Relaxed structures from a DFT study of interstitial F in amorphous Ga-Zn oxide (Ga:Zn = 2:1)

They can include metastable forms and reference structures, such as a clean host or a free molecule. Learned potentials proposed many of the starting structures, and made any amorphous part.

A periodic cell (FGa48O96Zn24, charge -1), relaxed in r2SCAN:
169
Lattice="12.8389 0 0 0 12.8389 0 0 0 12.8389" pbc="T T T"
O 1.459 3.943 0.006
Zn 9.328 7.776 0.103
Ga 12.474 3.8 0.201
O 11.212 10.707 0.241
O 11.886 2.019 0.287
Zn 4.46 8.206 0.274
O 5.226 12.248 0.545
O 0.769 12.456 0.501
O 4.727 6.296 0.576
O 5.891 9.502 0.678
O 6.92 4.578 0.765
Ga 10.096 1.401 0.855
Zn 3.33 11.361 0.905
O 9.239 12.518 0.92
Zn 2.727 2.788 0.982
O 7.669 7.561 1.153
Ga 7.26 2.831 1.334
O 3.166 9.269 1.268
Ga 12.815 0.917 1.504
O 11.581 4.666 1.523
O 10.75 7.977 1.532
Ga 11.94 6.517 1.599
O 9.042 2.683 1.682
Ga 1.409 8.827 1.688
Ga 11.275 9.738 1.808
Ga 7.391 5.942 1.959
O 0.859 7.079 2.093
Ga 7.023 9.025 2.137
O 1.297 1.989 2.167
O 3.924 3.808 2.166
Ga 4.368 5.62 2.211
O 11.205 0.81 2.438
O 0.171 10.067 2.42
O 7.403 10.873 2.364
Zn 5.78 11.939 2.497
Ga 8.957 11.804 2.625
Zn 10.158 4.047 2.665
O 9.014 5.644 2.761
O 3.829 11.559 2.818
O 6.404 2.405 2.939
O 5.983 5.83 3.13
Zn 3.906 9.553 3.099
O 10.204 10.552 3.056
O 3.335 6.509 3.399
Ga 1.545 6.121 3.527
O 5.616 8.92 3.467
Ga 4.769 3.008 3.617
F 11.845 5.976 3.577
O 8.727 0.397 3.816
Ga 1.727 2.52 3.842
O 8.104 8.354 3.81
O 2.159 9.222 3.79
O 1.372 4.36 4.04
Ga 10.437 1.279 4.078
O 3.428 1.743 4.069
Ga 9.173 6.848 4.138
Ga 0.94 10.606 4.095
O 5.691 0.06 4.175
Ga 7.097 1.232 4.308
O 10.152 3.049 4.305
Ga 3.599 12.693 4.317
O 1.637 12.303 4.387
O 10.607 7.797 4.74
Zn 10.435 9.728 4.807
Zn 5.079 6.045 4.854
Ga 6.73 8.828 4.927
O 4.877 4.084 5.09
O 0.953 6.815 5.141
O 12.364 10.307 5.244
O 0.68 2.314 5.328
O 11.354 0.452 5.385
Ga 11.982 6.823 5.443
Zn 2.432 8.078 5.359
O 8.709 5.668 5.543
Zn 8.817 3.658 5.551
Zn 0.411 0.41 5.677
O 7.287 2.4 5.691
Ga 0.54 4.119 5.758
O 6.405 7.322 6.02
O 6.759 10.31 5.99
O 3.793 6.904 6.118
O 3.914 12.118 6.122
O 11.804 5.074 6.16
O 9.727 10.585 6.324
O 1.82 9.42 6.537
Zn 5.72 3.296 6.611
Zn 10.69 12.107 6.625
Ga 0.039 9.539 6.838
Ga 7.924 6.589 6.923
Ga 5.373 11.169 6.858
O 1.778 4.397 7.086
O 11.975 7.916 7.079
Ga 3.131 5.653 7.266
Zn 5.055 7.951 7.309
O 8.848 8.124 7.293
Zn 8.24 10.046 7.311
O 1.171 0.101 7.414
O 9.532 3.405 7.397
Ga 2.991 0.037 7.562
O 4.6 9.723 7.67
Ga 10.868 4.606 7.757
O 4.347 4.412 7.888
O 3.775 1.613 7.978
Ga 10.476 7.853 8.137
Zn 2.696 9.76 8.111
O 5.954 12.341 8.158
O 6.494 2.975 8.419
Zn 2.837 3.179 8.427
O 7.487 5.582 8.358
O 0.016 10.469 8.381
O 11.097 12.331 8.458
O 12.385 4.121 8.639
O 2.232 6.565 8.601
Ga 8.316 2.877 8.679
O 10.175 6.095 8.699
Zn 5.506 1.34 8.806
O 4.908 6.954 8.963
O 2.776 11.636 9.026
Zn 5.789 4.852 9.075
Ga 0.813 5.431 9.087
O 7.811 10.502 9.146
Ga 0.834 12.152 9.125
O 8.403 1.141 9.402
O 10.423 9.154 9.485
Ga 11.392 10.771 9.568
Ga 10.103 0.455 9.657
Zn 0.116 2.507 9.661
O 11.089 1.98 9.804
Ga 6.563 11.733 9.816
O 1.791 3.968 9.911
O 2.604 9.105 9.931
Ga 8.565 5.881 9.955
O 12.656 6.688 10.028
Ga 3.316 7.395 10.021
O 7.815 7.76 10.003
O 1.122 0.937 10.081
O 8.853 3.974 10.13
Ga 8.705 9.353 10.261
Ga 6.092 7.394 10.358
Ga 3.469 10.621 10.545
O 5.739 0.636 10.605
O 0 11.301 10.673
O 10.124 11.751 10.701
O 6.513 5.598 10.843
O 5.303 10.698 10.772
Ga 10.193 3.039 11
Ga 11.38 6.032 11.187
O 4.695 8.055 11.245
Zn 7.668 1.058 11.394
O 11.55 4.178 11.447
O 2.411 6.465 11.364
Ga 2.541 4.631 11.507
O 9.626 6.455 11.461
Zn 0.825 7.602 11.639
O 7.572 11.824 11.621
O 4.247 4.009 11.66
Zn 1.871 0.419 11.763
O 9.408 1.713 11.972
O 2.694 11.44 11.953
O 8.888 9.521 12.083
Ga 5.017 0.983 12.316
Ga 5.582 5.015 12.345
Ga 9.492 11.288 12.356
Ga 0.15 10.913 12.456
Ga 6.168 10.924 12.453
O 12.383 6.51 12.635
O 3.299 1.394 12.655
O 6.522 1.933 12.785
O 0.755 9.179 12.761

A periodic cell (FGa48O96Zn24, charge -1), relaxed in HSE06:
169
Lattice="12.8389 0 0 0 12.8389 0 0 0 12.8389" pbc="T T T"
O 1.446 3.937 0.002
Zn 9.324 7.783 0.104
Ga 12.466 3.807 0.207
O 11.218 10.697 0.238
O 11.876 2.031 0.297
Zn 4.474 8.205 0.276
O 5.229 12.243 0.546
O 0.743 12.461 0.481
O 4.723 6.293 0.586
O 5.902 9.505 0.678
O 6.908 4.581 0.772
Ga 10.091 1.402 0.854
Zn 3.346 11.353 0.903
O 9.252 12.511 0.914
Zn 2.725 2.785 0.972
O 7.673 7.566 1.169
Ga 7.254 2.836 1.333
O 3.166 9.268 1.269
Ga 12.809 0.921 1.493
O 11.579 4.676 1.526
O 10.766 7.98 1.521
Ga 11.947 6.521 1.599
O 9.034 2.684 1.671
Ga 1.411 8.827 1.679
Ga 11.287 9.738 1.805
Ga 7.381 5.946 1.962
O 0.864 7.083 2.093
Ga 7.023 9.031 2.145
O 1.296 1.977 2.164
O 3.924 3.801 2.168
Ga 4.364 5.609 2.213
O 11.205 0.811 2.43
O 0.181 10.06 2.42
O 7.411 10.875 2.361
Zn 5.785 11.938 2.507
Ga 8.966 11.8 2.619
Zn 10.143 4.052 2.655
O 8.995 5.646 2.775
O 3.836 11.563 2.826
O 6.405 2.406 2.936
O 10.208 10.546 3.044
O 5.974 5.838 3.126
Zn 3.903 9.561 3.098
O 3.329 6.486 3.401
Ga 1.54 6.118 3.525
O 5.62 8.937 3.469
Ga 4.768 2.997 3.612
F 11.849 5.989 3.572
O 8.733 0.396 3.803
Ga 1.725 2.522 3.831
O 8.097 8.351 3.819
O 2.168 9.222 3.805
O 1.363 4.357 4.029
Ga 10.444 1.276 4.069
O 3.422 1.741 4.063
Ga 9.161 6.848 4.148
Ga 0.946 10.597 4.096
O 5.696 0.077 4.173
Ga 7.108 1.234 4.299
O 10.151 3.041 4.292
Ga 3.596 12.695 4.319
O 1.643 12.289 4.396
O 10.598 7.785 4.75
Zn 10.445 9.725 4.803
Zn 5.063 6.034 4.852
Ga 6.726 8.832 4.929
O 4.891 4.07 5.08
O 0.945 6.807 5.135
O 12.375 10.287 5.238
O 0.681 2.318 5.315
O 11.354 0.45 5.376
Ga 11.979 6.821 5.447
Zn 2.416 8.068 5.37
Zn 8.837 3.656 5.555
O 8.7 5.673 5.552
Zn 0.415 0.417 5.679
O 7.303 2.396 5.679
Ga 0.55 4.119 5.752
O 6.405 7.33 6.021
O 6.752 10.311 5.99
O 3.789 6.896 6.124
O 3.924 12.134 6.127
O 11.816 5.073 6.162
O 9.707 10.605 6.293
Zn 5.738 3.287 6.598
O 1.809 9.394 6.562
Zn 10.654 12.13 6.623
Ga 0.036 9.54 6.841
Ga 7.921 6.6 6.924
Ga 5.377 11.175 6.858
O 1.799 4.382 7.064
O 11.966 7.924 7.077
Ga 3.131 5.647 7.273
Zn 5.05 7.946 7.309
O 8.843 8.129 7.307
Zn 8.242 10.055 7.305
O 1.183 0.109 7.416
O 9.543 3.417 7.407
Ga 2.996 0.043 7.567
O 4.602 9.725 7.647
Ga 10.882 4.613 7.759
O 4.355 4.416 7.886
O 3.781 1.605 8.007
Ga 10.473 7.86 8.136
Zn 2.713 9.768 8.107
O 5.962 12.333 8.166
O 6.507 2.974 8.409
Zn 2.847 3.185 8.415
O 7.49 5.602 8.365
O 12.828 10.506 8.357
O 11.047 12.338 8.455
O 12.397 4.131 8.639
O 2.231 6.549 8.607
Ga 8.325 2.888 8.683
O 10.18 6.102 8.688
Zn 5.521 1.335 8.815
O 4.903 6.959 8.965
O 2.776 11.633 9.024
Zn 5.802 4.845 9.069
Ga 0.817 5.431 9.112
O 7.807 10.493 9.149
Ga 0.843 12.147 9.12
O 8.406 1.161 9.411
O 10.417 9.169 9.473
Ga 11.378 10.79 9.558
Ga 10.096 0.469 9.669
Zn 0.111 2.502 9.661
O 11.082 1.99 9.812
Ga 6.559 11.72 9.822
O 1.795 3.965 9.913
Ga 8.584 5.891 9.944
O 2.619 9.103 9.925
O 12.652 6.682 10.039
Ga 3.319 7.394 10.023
O 7.81 7.752 10.025
O 1.109 0.924 10.08
O 8.856 3.987 10.13
Ga 8.702 9.345 10.257
Ga 6.088 7.374 10.358
Ga 3.464 10.621 10.547
O 5.743 0.628 10.614
O 12.837 11.283 10.658
O 10.133 11.77 10.712
O 6.487 5.584 10.847
O 5.293 10.701 10.778
Ga 10.185 3.045 11.004
Ga 11.383 6.031 11.201
O 4.7 8.045 11.245
Zn 7.667 1.05 11.403
O 2.409 6.457 11.353
O 11.536 4.182 11.46
Ga 2.533 4.626 11.51
O 9.634 6.465 11.453
Zn 0.825 7.598 11.642
O 7.569 11.814 11.617
O 4.228 4.003 11.702
Zn 1.872 0.413 11.761
O 9.407 1.72 11.974
O 2.692 11.434 11.954
O 8.9 9.524 12.071
Ga 5.02 0.977 12.319
Ga 5.569 5.015 12.353
Ga 0.145 10.912 12.443
Ga 9.504 11.283 12.354
Ga 6.167 10.925 12.453
O 12.392 6.502 12.64
O 3.304 1.384 12.652
O 6.52 1.924 12.795
O 0.759 9.183 12.758
